Relaxed point defects in BaMg2Sb2 (P-3m1)

Each is one defect in a periodic cell, named by the atoms that it adds and removes. Nearby atoms may have rearranged, and its site needn't be the most stable one. Unless it was free, the lattice is the bulk crystal's, which may come from another functional.

One Sb vacancy (Ba10Mg20Sb19, charge +3), relaxed in r2SCAN:
49
Lattice="7.1881 -4.1501 8.1887 9.5842 0 -8.1887 4.7921 8.3001 8.1887" pbc="T T T"
Mg 11.949 -1.481 -3.081
Mg 9.55 2.771 -2.804
Sb 7.179 1.382 -2.259
Sb 11.944 1.387 -2.289
Sb 14.387 -2.771 -2.197
Ba 14.27 0.05 -0.126
Ba 4.799 -0.019 -0.039
Ba 9.548 -0.045 0.024
Ba 11.994 4.161 0.003
Sb 7.191 -1.377 2.203
Sb 11.982 -1.355 2.178
Sb 4.811 2.803 2.181
Sb 9.588 2.764 2.154
Sb 14.359 2.754 2.169
Sb 12.027 6.886 2.176
Mg 9.567 -2.767 3.083
Mg 7.213 1.369 3.061
Mg 11.953 1.398 3.08
Mg 9.58 5.518 3.068
Mg 14.389 5.514 3.099
Mg 13.86 -3.078 3.225
Mg 2.946 1.057 3.205
Mg 16.788 1.99 3.218
Mg 7.192 -1.383 5.083
Mg 11.933 -1.32 5.11
Mg 4.844 2.83 5.099
Mg 9.563 2.786 5.058
Mg 14.304 2.761 5.107
Mg 19.253 2.771 5.113
Mg 12.008 6.827 5.11
Mg 7.233 6.934 5.082
Sb 16.773 1.374 5.919
Sb 9.578 -2.751 5.994
Sb 7.177 1.368 5.975
Sb 11.958 1.406 5.965
Sb 4.826 5.54 5.982
Sb 9.594 5.527 5.952
Sb 14.377 5.498 5.979
Ba 9.669 0.056 8.088
Ba 7.231 4.128 8.132
Ba 4.817 8.211 8.099
Ba 14.362 0.044 8.217
Ba 16.772 4.141 8.174
Ba 11.998 4.179 8.188
Sb 9.642 2.765 10.377
Sb 14.4 2.784 10.389
Sb 7.193 6.859 10.368
Mg 12.032 1.41 11.285
Mg 9.625 5.538 11.268

One Sb vacancy (Ba10Mg20Sb19, charge +2, atomic moments summing to 0.2 μB), relaxed in r2SCAN:
49
Lattice="7.1881 -4.1501 8.1887 9.5842 0 -8.1887 4.7921 8.3001 8.1887" pbc="T T T"
Mg 11.965 -1.433 -3.088
Mg 9.57 2.77 -3.055
Sb 11.95 1.389 -2.255
Sb 14.379 -2.767 -2.204
Sb 7.204 1.386 -2.248
Ba 14.32 0.025 -0.069
Ba 4.806 -0.014 -0.018
Ba 9.566 -0.02 0.014
Ba 11.98 4.156 -0.002
Sb 7.204 -1.383 2.204
Sb 12.005 -1.371 2.192
Sb 14.375 2.744 2.186
Sb 4.788 2.79 2.197
Sb 9.584 2.769 2.197
Sb 12.027 6.899 2.193
Mg 9.588 -2.776 3.084
Mg 2.652 1.238 3.148
Mg 7.198 1.37 3.08
Mg 11.968 1.389 3.087
Mg 9.585 5.53 3.088
Mg 14.398 5.518 3.094
Mg 14.137 -2.926 3.16
Mg 16.783 1.67 3.154
Mg 7.194 -1.384 5.089
Mg 11.965 -1.355 5.104
Mg 4.819 2.799 5.102
Mg 9.574 2.78 5.09
Mg 14.34 2.765 5.104
Mg 19.205 2.771 5.105
Mg 7.213 6.92 5.094
Mg 11.998 6.866 5.109
Sb 16.771 1.361 5.935
Sb 9.585 -2.76 5.989
Sb 7.178 1.372 5.987
Sb 11.971 1.389 5.974
Sb 4.801 5.538 5.983
Sb 9.591 5.532 5.974
Sb 14.382 5.513 5.981
Ba 9.639 0.04 8.127
Ba 4.806 8.245 8.132
Ba 14.377 0.019 8.198
Ba 7.211 4.14 8.159
Ba 16.775 4.141 8.185
Ba 11.994 4.162 8.186
Sb 9.607 2.762 10.383
Sb 14.394 2.771 10.394
Sb 7.189 6.909 10.377
Mg 12.005 1.402 11.279
Mg 9.609 5.547 11.269

One interstitial Sb atom (Ba10Mg20Sb21, charge +1), relaxed in r2SCAN:
51
Lattice="7.1881 -4.1501 8.1887 9.5842 0 -8.1887 4.7921 8.3001 8.1887" pbc="T T T"
Sb 9.595 -0.011 -4.099
Mg 12.14 -1.284 -2.962
Mg 9.764 2.843 -2.973
Sb 7.238 1.353 -2.294
Sb 14.414 -2.785 -2.167
Sb 12.253 1.511 -2.061
Ba 4.797 0 -0.004
Ba 9.608 0.027 -0.036
Ba 14.469 -0.019 0.032
Ba 11.981 4.151 -0.004
Ba 14.363 8.275 0.031
Sb 11.72 6.791 2.054
Sb 7.167 -1.391 2.203
Sb 11.957 -1.368 2.162
Sb 9.574 2.707 2.199
Sb 14.386 2.712 2.193
Sb 4.88 2.795 2.22
Sb 16.836 -1.456 2.296
Mg 14.234 -2.865 2.959
Mg 9.422 5.444 3.026
Mg 14.2 5.45 2.963
Mg 9.568 -2.763 3.074
Mg 7.219 1.345 3.103
Mg 11.976 1.38 3.062
Mg 16.78 1.396 3.132
Mg 2.598 1.468 3.216
Mg 11.971 -1.355 5.036
Mg 14.379 2.752 5.047
Mg 11.787 6.833 4.965
Mg 7.216 -1.386 5.109
Mg 9.604 2.736 5.089
Mg 19.18 2.767 5.119
Mg 7.167 6.955 5.077
Mg 4.966 2.857 5.153
Sb 14.323 5.606 5.885
Sb 9.614 -2.759 5.98
Sb 7.262 1.355 6.007
Sb 12.015 1.39 5.975
Sb 16.77 1.434 5.986
Sb 9.505 5.505 5.958
Sb 4.812 5.593 5.982
Ba 16.696 4.165 8.15
Ba 9.639 -0.022 8.195
Ba 14.404 0.014 8.181
Ba 7.173 4.134 8.187
Ba 11.932 4.174 8.176
Sb 9.559 2.763 10.395
Sb 14.314 2.796 10.361
Sb 7.148 6.942 10.477
Mg 11.97 1.415 11.279
Mg 9.606 5.503 11.338

One interstitial Sb atom (Ba10Mg20Sb21, charge +3), relaxed in r2SCAN:
51
Lattice="7.1881 -4.1501 8.1887 9.5842 0 -8.1887 4.7921 8.3001 8.1887" pbc="T T T"
Sb 9.576 -0.011 -4.139
Mg 12.15 -1.497 -3.045
Mg 9.601 2.966 -3.045
Sb 11.96 1.345 -2.305
Sb 7.225 1.38 -2.307
Sb 14.45 -2.818 -2.2
Ba 14.4 -0.04 -0.061
Ba 4.794 0.002 -0.029
Ba 9.549 0.032 0.019
Ba 11.989 4.148 -0.031
Sb 11.915 -1.332 2.132
Sb 14.382 2.661 2.143
Sb 4.885 2.807 2.133
Sb 7.169 -1.376 2.177
Sb 16.807 -1.441 2.24
Sb 9.608 2.799 2.177
Sb 12.019 6.954 2.252
Mg 14.212 -2.642 2.987
Mg 2.6 1.471 2.992
Mg 14.381 5.32 2.989
Mg 9.556 -2.771 3.055
Mg 7.225 1.378 3.057
Mg 11.952 1.4 3.059
Mg 16.815 1.435 3.105
Mg 9.51 5.507 3.12
Mg 11.917 -1.339 5.019
Mg 14.351 2.706 5.032
Mg 4.872 2.791 5.017
Mg 7.222 -1.375 5.068
Mg 9.574 2.74 5.078
Mg 19.21 2.748 5.069
Mg 7.165 6.926 5.07
Mg 11.781 6.828 5.15
Sb 9.609 -2.772 5.946
Sb 4.786 5.507 5.947
Sb 14.347 5.588 5.888
Sb 7.179 1.361 5.953
Sb 11.988 1.389 5.956
Sb 16.784 1.48 5.992
Sb 9.501 5.489 6.001
Ba 9.618 -0.001 8.13
Ba 7.172 4.095 8.148
Ba 14.407 0.047 8.168
Ba 11.962 4.148 8.185
Ba 16.766 4.191 8.185
Sb 9.589 2.757 10.361
Sb 14.397 2.791 10.364
Sb 7.159 6.92 10.435
Mg 12.005 1.406 11.237
Mg 9.656 5.485 11.296
Ba 12.023 4.122 16.292

One interstitial Sb atom (Ba10Mg20Sb21, charge -1), relaxed in r2SCAN:
51
Lattice="7.1881 -4.1501 8.1887 9.5842 0 -8.1887 4.7921 8.3001 8.1887" pbc="T T T"
Sb 9.59 -0.012 -4.089
Mg 12.105 -1.322 -3.157
Mg 9.589 2.743 -2.94
Sb 14.403 -2.797 -2.219
Sb 6.961 1.548 -2.096
Sb 12.212 1.484 -2.068
Ba 9.583 0.055 -0.126
Ba 4.798 0.003 -0.003
Ba 14.432 -0.045 0.023
Ba 11.981 4.151 -0.002
Ba 14.388 8.25 0.12
Sb 11.76 6.817 2.056
Sb 7.246 -1.389 2.187
Sb 11.968 -1.359 2.211
Sb 9.566 2.719 2.181
Sb 14.4 2.73 2.192
Sb 16.821 -1.47 2.306
Sb 4.842 2.756 2.262
Mg 14.381 5.554 2.93
Mg 9.473 5.473 3.009
Mg 14.267 -2.831 3.149
Mg 9.596 -2.74 3.093
Mg 7.218 1.341 3.083
Mg 11.976 1.393 3.058
Mg 16.781 1.355 3.135
Mg 2.543 1.27 3.176
Mg 14.379 2.792 5.043
Mg 11.838 7.03 5.003
Mg 7.188 -1.408 5.09
Mg 11.87 -1.287 5.132
Mg 9.584 2.783 5.071
Mg 19.182 2.754 5.121
Mg 7.167 6.961 5.097
Mg 4.915 2.827 5.169
Sb 9.542 5.545 5.918
Sb 14.336 5.617 5.878
Sb 9.535 -2.763 5.999
Sb 7.256 1.336 5.989
Sb 16.758 1.418 5.989
Sb 11.976 1.474 5.973
Sb 4.82 5.579 5.999
Ba 9.627 -0.051 8.212
Ba 14.345 0.05 8.206
Ba 7.233 4.095 8.165
Ba 11.945 4.204 8.161
Ba 16.733 4.191 8.161
Sb 7.423 6.753 10.277
Sb 9.602 2.675 10.397
Sb 14.32 2.815 10.381
Mg 9.703 5.437 11.238
Mg 11.993 1.366 11.296

One interstitial Sb atom (Ba10Mg20Sb21, charge -3), relaxed in r2SCAN:
51
Lattice="7.1881 -4.1501 8.1887 9.5842 0 -8.1887 4.7921 8.3001 8.1887" pbc="T T T"
Ba 9.578 -0.006 -7.977
Sb 9.591 -0.001 -4.1
Mg 11.941 -1.374 -3.121
Mg 9.601 2.724 -3.138
Sb 14.374 -2.77 -2.218
Sb 6.992 1.526 -2.096
Sb 12.168 1.491 -2.114
Ba 9.601 -0.002 -0.216
Ba 4.799 -0.001 -0.003
Ba 14.396 0.036 -0.006
Ba 11.985 4.15 -0.005
Sb 16.793 -1.154 2.076
Sb 11.804 6.805 2.108
Sb 7.254 -1.375 2.184
Sb 11.99 -1.38 2.208
Sb 9.563 2.708 2.155
Sb 14.36 2.809 2.242
Sb 4.812 2.764 2.258
Mg 11.976 1.377 3.05
Mg 9.509 5.475 3.014
Mg 14.425 -2.777 3.114
Mg 9.604 -2.745 3.082
Mg 2.371 1.344 3.119
Mg 7.205 1.359 3.055
Mg 16.773 1.462 3.05
Mg 14.372 5.574 3.131
Mg 9.578 2.779 5.047
Mg 7.177 -1.407 5.099
Mg 11.882 -1.343 5.129
Mg 14.386 2.69 5.132
Mg 19.182 2.772 5.132
Mg 7.182 6.939 5.126
Mg 12.017 6.956 5.062
Mg 4.878 2.823 5.168
Sb 16.797 1.34 5.939
Sb 7.246 1.358 5.939
Sb 11.935 1.414 5.942
Sb 9.577 5.534 5.924
Sb 9.528 -2.775 6
Sb 4.822 5.59 6.024
Sb 14.366 5.305 6.107
Ba 9.619 -0.001 8.203
Ba 14.356 0.051 8.18
Ba 7.219 4.098 8.191
Ba 16.76 4.115 8.188
Ba 11.957 4.155 8.169
Sb 7.397 6.776 10.276
Sb 9.642 2.736 10.429
Sb 14.329 2.788 10.431
Mg 9.692 5.492 11.24
Mg 11.997 1.369 11.322

One interstitial Sb atom (Ba10Mg20Sb21, charge +2, atomic moments summing to 0.4 μB), relaxed in r2SCAN:
51
Lattice="7.1881 -4.1501 8.1887 9.5842 0 -8.1887 4.7921 8.3001 8.1887" pbc="T T T"
Sb 9.592 -0.005 -4.099
Mg 12.151 -1.388 -2.986
Mg 9.684 2.91 -2.994
Sb 7.235 1.366 -2.293
Sb 14.435 -2.801 -2.168
Sb 12.111 1.436 -2.159
Ba 4.798 -0.001 -0.004
Ba 9.577 0.026 0.009
Ba 14.432 -0.023 -0.001
Ba 11.983 4.15 -0.004
Sb 7.166 -1.386 2.206
Sb 11.934 -1.352 2.162
Sb 9.587 2.748 2.201
Sb 14.383 2.689 2.18
Sb 4.883 2.801 2.196
Sb 11.861 6.864 2.151
Sb 16.817 -1.452 2.286
Mg 14.218 -2.763 2.981
Mg 14.284 5.386 2.986
Mg 9.56 -2.771 3.079
Mg 7.221 1.36 3.098
Mg 11.963 1.39 3.072
Mg 16.795 1.417 3.132
Mg 2.601 1.472 3.118
Mg 9.471 5.478 3.069
Mg 11.947 -1.344 5.039
Mg 14.366 2.73 5.05
Mg 7.222 -1.38 5.104
Mg 9.589 2.739 5.096
Mg 4.917 2.821 5.111
Mg 19.195 2.758 5.11
Mg 11.784 6.831 5.063
Mg 7.166 6.94 5.084
Sb 14.339 5.602 5.895
Sb 9.616 -2.764 5.975
Sb 7.224 1.357 5.998
Sb 12.003 1.391 5.978
Sb 16.775 1.458 6.002
Sb 9.505 5.5 5.985
Sb 4.8 5.552 5.981
Ba 9.632 -0.01 8.177
Ba 14.401 0.031 8.192
Ba 7.178 4.115 8.176
Ba 11.94 4.162 8.192
Ba 16.73 4.169 8.182
Ba 4.808 8.275 8.172
Sb 9.573 2.76 10.393
Sb 14.35 2.792 10.373
Sb 7.15 6.933 10.475
Mg 11.986 1.411 11.274
Mg 9.629 5.493 11.332

One interstitial Sb atom (Ba10Mg20Sb21, charge -2, atomic moments summing to 0.4 μB), relaxed in r2SCAN:
51
Lattice="7.1881 -4.1501 8.1887 9.5842 0 -8.1887 4.7921 8.3001 8.1887" pbc="T T T"
Ba 9.59 -0.036 -8.023
Sb 9.585 -0.001 -4.092
Mg 12.03 -1.347 -3.145
Mg 9.598 2.731 -3.025
Sb 14.39 -2.783 -2.219
Sb 6.974 1.537 -2.1
Sb 12.2 1.482 -2.089
Ba 9.585 0.035 -0.172
Ba 4.798 -0.001 -0.004
Ba 14.425 -0.008 0.022
Ba 11.985 4.151 -0.002
Sb 11.774 6.819 2.079
Sb 7.251 -1.382 2.184
Sb 11.978 -1.369 2.21
Sb 16.807 -1.315 2.202
Sb 9.561 2.718 2.167
Sb 14.379 2.773 2.221
Sb 4.829 2.757 2.26
Mg 9.488 5.476 3.013
Mg 14.374 5.569 3.017
Mg 14.336 -2.805 3.136
Mg 9.599 -2.742 3.089
Mg 7.213 1.349 3.07
Mg 11.973 1.388 3.055
Mg 16.78 1.405 3.083
Mg 2.465 1.299 3.154
Mg 11.916 7 5.025
Mg 7.182 -1.408 5.094
Mg 11.87 -1.312 5.133
Mg 14.383 2.743 5.099
Mg 9.578 2.782 5.058
Mg 19.185 2.761 5.125
Mg 7.174 6.95 5.113
Mg 4.901 2.823 5.168
Sb 9.558 5.54 5.922
Sb 9.529 -2.77 6.001
Sb 7.252 1.347 5.966
Sb 11.948 1.443 5.957
Sb 16.782 1.374 5.962
Sb 14.347 5.463 5.979
Sb 4.823 5.581 6.012
Ba 9.62 -0.028 8.215
Ba 14.344 0.042 8.185
Ba 7.233 4.104 8.185
Ba 11.955 4.183 8.155
Ba 16.74 4.154 8.16
Sb 7.415 6.763 10.277
Sb 9.63 2.707 10.413
Sb 14.325 2.803 10.405
Mg 9.704 5.461 11.238
Mg 11.998 1.366 11.309

One interstitial Ba atom (Ba11Mg20Sb20, charge +2), loosely relaxed in r2SCAN:
51
Lattice="7.1881 -4.1501 8.1887 9.5842 0 -8.1887 4.7921 8.3001 8.1887" pbc="T T T"
Ba 9.589 -0.001 -4.144
Mg 9.585 3.048 -3.053
Mg 12.218 -1.535 -3.046
Sb 7.124 1.429 -2.295
Sb 12.03 1.413 -2.274
Sb 14.485 -2.832 -2.202
Ba 14.403 -0.021 -0.066
Ba 4.793 -0.007 -0.031
Ba 9.531 0.031 0.032
Ba 11.979 4.153 -0.033
Sb 11.88 -1.32 2.126
Sb 14.372 2.639 2.142
Sb 4.914 2.827 2.136
Sb 7.193 -1.381 2.167
Sb 16.795 -1.327 2.195
Sb 9.585 2.779 2.155
Sb 11.942 6.885 2.199
Mg 14.141 -2.612 2.969
Mg 2.657 1.525 2.979
Mg 14.385 5.247 2.981
Mg 9.554 -2.78 3.056
Mg 7.228 1.367 3.055
Mg 11.938 1.402 3.054
Mg 16.819 1.445 3.058
Mg 9.505 5.495 3.057
Mg 7.229 -1.374 5.062
Mg 11.898 -1.335 5.054
Mg 9.568 2.737 5.055
Mg 14.344 2.702 5.057
Mg 19.22 2.746 5.059
Mg 4.885 2.804 5.057
Mg 11.732 6.778 5.137
Mg 7.164 6.929 5.063
Sb 7.196 1.36 5.945
Sb 11.964 1.391 5.937
Sb 14.363 5.477 5.918
Sb 9.591 -2.772 5.953
Sb 16.788 1.508 5.973
Sb 4.803 5.521 5.959
Sb 9.476 5.467 5.981
Ba 9.611 0.016 8.139
Ba 14.399 0.057 8.149
Ba 4.861 8.263 8.098
Ba 7.189 4.101 8.161
Ba 11.964 4.135 8.174
Ba 16.753 4.162 8.188
Sb 9.615 2.759 10.367
Sb 14.376 2.787 10.364
Sb 7.257 6.87 10.403
Mg 12.007 1.41 11.248
Mg 9.672 5.486 11.244

Sb in place of one Ba atom (Ba9Mg20Sb21, charge +1), loosely relaxed in r2SCAN:
50
Lattice="7.1881 -4.1501 8.1887 9.5842 0 -8.1887 4.7921 8.3001 8.1887" pbc="T T T"
Mg 11.892 -1.345 -3.069
Mg 9.555 2.73 -3.128
Sb 14.479 -2.847 -2.151
Sb 7.149 1.371 -2.208
Sb 11.957 1.378 -2.178
Ba 4.747 0.014 0.037
Ba 9.565 -0.003 0.019
Ba 14.372 -0.023 0.044
Ba 11.97 4.159 0.013
Sb 16.773 -1.463 2.148
Sb 12.102 6.977 2.082
Sb 7.181 -1.356 2.211
Sb 9.587 2.777 2.202
Sb 14.377 2.761 2.193
Sb 11.942 -1.407 2.255
Sb 4.775 2.823 2.286
Mg 16.751 1.328 3.038
Mg 9.624 5.55 3.029
Mg 9.524 -2.785 3.097
Mg 14.377 -2.763 3.066
Mg 2.37 1.371 3.076
Mg 7.184 1.426 3.096
Mg 11.972 1.382 3.085
Mg 14.406 5.53 3.06
Mg 19.086 2.716 5.04
Mg 11.969 -1.379 5.12
Mg 7.183 -1.307 5.082
Mg 4.756 2.708 5.135
Mg 14.363 2.748 5.082
Mg 9.578 2.787 5.094
Mg 7.232 6.915 5.064
Mg 12.019 6.945 5.067
Sb 16.751 1.35 5.943
Sb 9.611 5.565 5.937
Sb 7.17 1.429 6.005
Sb 11.946 1.374 5.986
Sb 14.368 5.516 5.978
Sb 4.771 5.684 6.034
Sb 9.431 -2.829 6.057
Ba 9.552 -0.016 8.208
Ba 14.364 -0.002 8.184
Ba 16.778 4.132 8.195
Ba 7.184 4.208 8.208
Ba 11.982 4.156 8.17
Sb 9.575 2.76 10.37
Sb 14.389 2.773 10.378
Sb 7.231 6.904 10.471
Mg 11.978 1.462 11.259
Mg 9.64 5.499 11.259
Sb 11.772 4.092 15.876

Sb in place of one Ba atom (Ba9Mg20Sb21, charge -1), relaxed in r2SCAN:
50
Lattice="7.1881 -4.1501 8.1887 9.5842 0 -8.1887 4.7921 8.3001 8.1887" pbc="T T T"
Mg 11.958 -1.372 -3.08
Mg 9.585 2.771 -3.117
Sb 14.465 -2.704 -2.26
Sb 7.195 1.404 -2.164
Sb 11.984 1.39 -2.187
Ba 4.71 0.029 0.004
Ba 9.62 0.015 0.013
Ba 14.441 -0.022 0.014
Ba 11.971 4.271 -0.031
Sb 7.213 -1.36 2.184
Sb 12.039 -1.374 2.178
Sb 16.779 -1.391 2.206
Sb 4.786 2.79 2.218
Sb 9.599 2.791 2.206
Sb 14.376 2.806 2.192
Sb 11.983 6.922 2.369
Mg 9.635 -2.728 3.075
Mg 14.436 -2.749 3.097
Mg 16.749 1.347 3.06
Mg 2.35 1.37 3.056
Mg 7.198 1.404 3.071
Mg 12 1.395 3.066
Mg 9.569 5.539 3.114
Mg 14.413 5.576 3.105
Mg 7.269 -1.355 5.094
Mg 11.985 -1.386 5.084
Mg 4.761 2.717 5.089
Mg 19.091 2.732 5.099
Mg 9.59 2.789 5.11
Mg 14.359 2.786 5.088
Mg 7.223 6.998 5.102
Mg 12.004 6.941 5.224
Sb 9.609 -2.735 5.945
Sb 16.719 1.372 5.945
Sb 4.881 5.533 5.89
Sb 7.189 1.426 5.971
Sb 11.975 1.393 5.971
Sb 9.582 5.544 6.008
Sb 14.405 5.526 6.024
Sb 20.451 3.484 7.702
Ba 9.534 -0.06 8.181
Ba 14.384 0.016 8.18
Ba 16.892 4.1 8.172
Ba 7.153 4.236 8.219
Ba 11.999 4.161 8.188
Sb 9.578 2.768 10.374
Sb 14.402 2.794 10.38
Sb 7.216 6.921 10.455
Mg 11.981 1.427 11.207
Mg 9.613 5.531 11.225

Sb in place of one Ba atom (Ba9Mg20Sb21, charge -3), relaxed in r2SCAN:
50
Lattice="7.1881 -4.1501 8.1887 9.5842 0 -8.1887 4.7921 8.3001 8.1887" pbc="T T T"
Mg 11.912 -1.321 -3.146
Mg 9.628 2.828 -3.065
Sb 14.359 -2.593 -2.502
Sb 7.222 1.403 -2.223
Sb 12.017 1.419 -2.177
Ba 14.504 -0.265 -0.022
Ba 4.704 -0.005 -0.035
Ba 9.642 0.043 -0.034
Ba 7.231 4.151 -0.02
Ba 12.083 4.427 -0.001
Sb 7.236 -1.383 2.103
Sb 4.818 2.721 2.142
Sb 12.01 -1.356 2.194
Sb 9.613 2.776 2.21
Sb 14.402 2.752 2.198
Sb 16.859 -1.294 2.303
Sb 11.914 6.787 2.476
Mg 14.5 -2.831 2.841
Mg 7.22 1.352 3.036
Mg 9.632 -2.761 3.064
Mg 2.379 1.367 3.062
Mg 12.017 1.392 3.058
Mg 16.835 1.42 3.133
Mg 14.388 5.547 3.086
Mg 9.522 5.505 3.163
Mg 7.252 -1.418 5.035
Mg 12.015 -1.421 5.067
Mg 4.825 2.717 5.056
Mg 9.599 2.749 5.12
Mg 14.402 2.784 5.095
Mg 7.133 6.931 5.153
Mg 11.955 6.918 5.253
Mg 19.281 2.851 5.354
Sb 9.616 -2.763 5.918
Sb 7.219 1.339 5.943
Sb 4.861 5.422 5.885
Sb 12.006 1.367 5.965
Sb 16.796 1.443 6.007
Sb 14.375 5.538 5.998
Sb 9.55 5.5 6.059
Sb 20.018 4.232 8.085
Ba 9.545 -0.081 8.182
Ba 12.012 4.115 8.192
Ba 7.136 4.156 8.194
Ba 16.772 4.17 8.209
Sb 14.37 2.744 10.422
Sb 9.622 2.753 10.378
Sb 7.152 6.935 10.36
Mg 9.575 5.534 11.091
Mg 11.974 1.329 11.26

Sb in place of one Ba atom (Ba9Mg20Sb21, charge -2, atomic moments summing to 0.4 μB), relaxed in r2SCAN:
50
Lattice="7.1881 -4.1501 8.1887 9.5842 0 -8.1887 4.7921 8.3001 8.1887" pbc="T T T"
Mg 11.959 -1.341 -3.114
Mg 9.619 2.806 -3.093
Sb 14.408 -2.657 -2.364
Sb 7.215 1.408 -2.185
Sb 12.011 1.415 -2.189
Ba 14.472 -0.105 -0.013
Ba 4.695 0.01 -0.018
Ba 9.645 0.029 -0.011
Ba 12.05 4.372 -0.029
Sb 7.221 -1.378 2.142
Sb 4.803 2.744 2.147
Sb 12.045 -1.375 2.181
Sb 16.811 -1.346 2.248
Sb 9.604 2.774 2.194
Sb 14.389 2.787 2.188
Sb 11.917 6.841 2.454
Mg 14.477 -2.791 3.027
Mg 7.204 1.372 3.039
Mg 9.635 -2.747 3.066
Mg 2.368 1.372 3.054
Mg 12.014 1.395 3.051
Mg 16.795 1.386 3.092
Mg 9.509 5.5 3.126
Mg 14.406 5.564 3.095
Mg 4.81 2.743 5.048
Mg 7.256 -1.387 5.065
Mg 11.999 -1.403 5.077
Mg 9.597 2.765 5.101
Mg 14.384 2.786 5.086
Mg 7.154 6.962 5.119
Mg 19.217 2.784 5.223
Mg 11.989 6.933 5.267
Sb 9.612 -2.748 5.929
Sb 7.208 1.385 5.944
Sb 4.866 5.466 5.873
Sb 11.992 1.382 5.956
Sb 16.765 1.413 5.969
Sb 9.564 5.524 6.015
Sb 14.399 5.533 6.014
Sb 20.184 3.845 8.05
Ba 9.542 -0.071 8.175
Ba 14.398 0.016 8.168
Ba 11.995 4.133 8.19
Ba 16.837 4.138 8.193
Ba 7.132 4.203 8.191
Sb 9.598 2.756 10.379
Sb 14.382 2.772 10.386
Sb 7.179 6.93 10.405
Mg 11.983 1.356 11.233
Mg 9.584 5.527 11.17

Ba in place of one Sb atom (Ba11Mg20Sb19, charge +1, atomic moments summing to 0.6 μB), loosely relaxed in r2SCAN:
50
Lattice="7.1881 -4.1501 8.1887 9.5842 0 -8.1887 4.7921 8.3001 8.1887" pbc="T T T"
Mg 9.484 2.823 -3.448
Mg 11.964 -1.375 -3.063
Sb 11.803 1.458 -2.355
Sb 7.172 1.41 -2.242
Sb 14.423 -2.733 -2.065
Ba 13.833 0.272 -0.101
Ba 4.783 0.008 0.025
Ba 9.514 0.039 -0.01
Ba 11.901 4.146 0.003
Ba 7.279 4.156 -0.003
Ba 14.398 7.813 0.003
Sb 7.195 -1.367 2.231
Sb 4.883 2.75 2.249
Sb 14.371 2.78 2.218
Sb 11.911 -1.371 2.262
Sb 9.586 2.754 2.279
Sb 11.968 6.865 2.266
Mg 14.331 -2.781 3.049
Mg 2.38 1.399 2.954
Mg 11.986 1.401 3.117
Mg 16.815 1.411 3.053
Mg 14.379 5.519 3.148
Mg 9.556 -2.765 3.157
Mg 7.232 1.358 3.155
Mg 9.579 5.515 3.155
Mg 7.188 -1.397 5.065
Mg 11.962 -1.378 5.14
Mg 4.767 2.681 5.105
Mg 14.452 2.816 5.105
Mg 11.97 6.924 5.145
Mg 9.59 2.767 5.166
Mg 19.191 2.763 5.156
Mg 7.196 6.902 5.165
Sb 16.788 1.382 5.947
Sb 12.078 1.444 5.961
Sb 4.801 5.405 5.976
Sb 9.58 5.524 6.043
Sb 14.388 5.55 6.03
Sb 9.514 -2.744 6.12
Sb 7.175 1.292 6.118
Ba 10.036 0.216 8.19
Ba 7.23 4.065 8.247
Ba 12.027 4.188 8.23
Ba 16.795 4.155 8.235
Ba 7.136 -1.335 8.656
Sb 9.662 2.803 10.477
Sb 14.402 2.781 10.463
Sb 7.228 6.859 10.453
Mg 12.045 1.368 11.313
Mg 9.626 5.545 11.352

Ba in place of one Sb atom (Ba11Mg20Sb19, charge +3), loosely relaxed in r2SCAN:
50
Lattice="7.1881 -4.1501 8.1887 9.5842 0 -8.1887 4.7921 8.3001 8.1887" pbc="T T T"
Mg 9.443 2.848 -3.421
Mg 11.936 -1.379 -3.1
Sb 11.728 1.492 -2.379
Sb 7.176 1.4 -2.206
Sb 14.428 -2.722 -2.052
Ba 13.68 0.289 -0.248
Ba 4.83 -0.024 0.036
Ba 9.477 0.011 0.01
Ba 11.892 4.147 0.002
Ba 7.288 4.161 0.023
Ba 16.563 -1.123 0.56
Sb 11.986 -1.381 2.242
Sb 4.829 2.743 2.231
Sb 14.418 2.677 2.168
Sb 12.037 6.866 2.237
Sb 7.219 -1.399 2.267
Sb 9.575 2.744 2.274
Mg 2.411 1.366 3.02
Mg 11.99 1.388 3.099
Mg 9.591 5.517 3.147
Mg 14.42 5.49 3.119
Mg 14.202 -2.917 3.201
Mg 9.585 -2.788 3.166
Mg 7.212 1.339 3.16
Mg 16.835 1.627 3.233
Mg 7.208 -1.408 5.098
Mg 11.986 -1.363 5.136
Mg 4.752 2.694 5.087
Mg 9.594 2.78 5.146
Mg 14.446 2.817 5.097
Mg 12 6.882 5.143
Mg 19.22 2.759 5.167
Mg 7.221 6.89 5.157
Sb 12.104 1.458 5.929
Sb 16.791 1.393 5.993
Sb 4.809 5.397 5.974
Sb 9.601 5.522 6.032
Sb 14.406 5.531 6.005
Sb 7.162 1.283 6.142
Sb 9.538 -2.736 6.151
Ba 10.112 0.218 8.077
Ba 4.843 7.823 8.101
Ba 7.248 4.086 8.213
Ba 16.769 4.138 8.243
Ba 12.056 4.2 8.222
Sb 7.222 6.891 10.415
Sb 9.642 2.755 10.451
Sb 14.404 2.771 10.469
Mg 12.048 1.355 11.309
Mg 9.624 5.551 11.346
